Relaxed structures: P6/mmm NbAu2(10-11) on P63mc AlN(10-10)

4 cells of NbAu2(10-11) on 6 of AlN(10-10), with [1-210] along [1-210]; the film is strained by +2.1% and +0.0% in the plane and −1.0% along its normal. The learned potential PET-MAD placed the film on the substrate, for up to three pairs of terminations. DFT then relaxed up to 6 Å on each side of the interface, with the rest of the substrate held and the rest of the film rigid, and the same atoms of each slab alone.

The strained slab of P6/mmm NbAu2(10-11) alone (48 Au and 24 Nb atoms), relaxed in r2SCAN+rVV10:
72
Lattice="9.3047 0 0 0 9.9436 0 0 0 25.6" pbc="T T F"
Au 1.534 3.813 6.879
Au 6.187 3.814 6.879
Au 3.86 8.786 6.879
Au 8.512 8.786 6.878
Nb 1.534 0.846 7.394
Nb 6.187 0.846 7.394
Au 3.861 2.502 7.389
Au 8.513 2.502 7.389
Nb 3.86 5.819 7.394
Nb 8.513 5.819 7.394
Au 1.534 7.474 7.389
Au 6.186 7.474 7.389
Au 3.861 0.43 9.11
Au 8.513 0.43 9.11
Au 1.534 5.402 9.11
Au 6.187 5.402 9.11
Nb 1.534 2.341 9.412
Nb 6.187 2.341 9.412
Nb 3.86 7.313 9.413
Nb 8.513 7.313 9.412
Au 3.861 4.222 9.76
Au 8.513 4.222 9.76
Au 1.534 9.194 9.76
Au 6.187 9.194 9.76
Au 3.86 2.047 11.316
Au 8.512 2.047 11.316
Au 1.533 7.019 11.316
Au 6.186 7.019 11.316
Nb 1.533 4.021 11.735
Nb 6.186 4.021 11.735
Nb 3.86 8.993 11.735
Nb 8.512 8.993 11.735
Au 1.533 0.914 12.049
Au 6.186 0.914 12.049
Au 3.859 5.886 12.049
Au 8.512 5.886 12.049
Au 3.859 3.63 13.541
Au 8.512 3.63 13.541
Au 1.533 8.602 13.541
Au 6.186 8.602 13.541
Nb 3.859 0.57 13.914
Nb 8.512 0.57 13.914
Nb 1.533 5.542 13.914
Nb 6.186 5.542 13.914
Au 1.533 2.506 14.26
Au 6.186 2.506 14.26
Au 3.859 7.478 14.26
Au 8.512 7.478 14.26
Au 1.533 0.327 15.81
Au 6.185 0.327 15.81
Au 3.859 5.298 15.81
Au 8.511 5.298 15.81
Nb 3.858 2.216 16.189
Nb 8.511 2.216 16.189
Nb 1.532 7.188 16.189
Nb 6.184 7.188 16.189
Au 1.533 4.114 16.483
Au 6.185 4.114 16.483
Au 3.859 9.085 16.483
Au 8.511 9.085 16.483
Au 1.534 2.027 18.207
Au 6.187 2.027 18.207
Nb 3.858 3.808 18.2
Nb 8.51 3.808 18.2
Au 3.861 6.998 18.207
Au 8.513 6.998 18.207
Nb 1.532 8.78 18.2
Nb 6.184 8.78 18.2
Au 3.861 0.702 18.746
Au 8.514 0.702 18.746
Au 1.535 5.674 18.746
Au 6.187 5.674 18.746
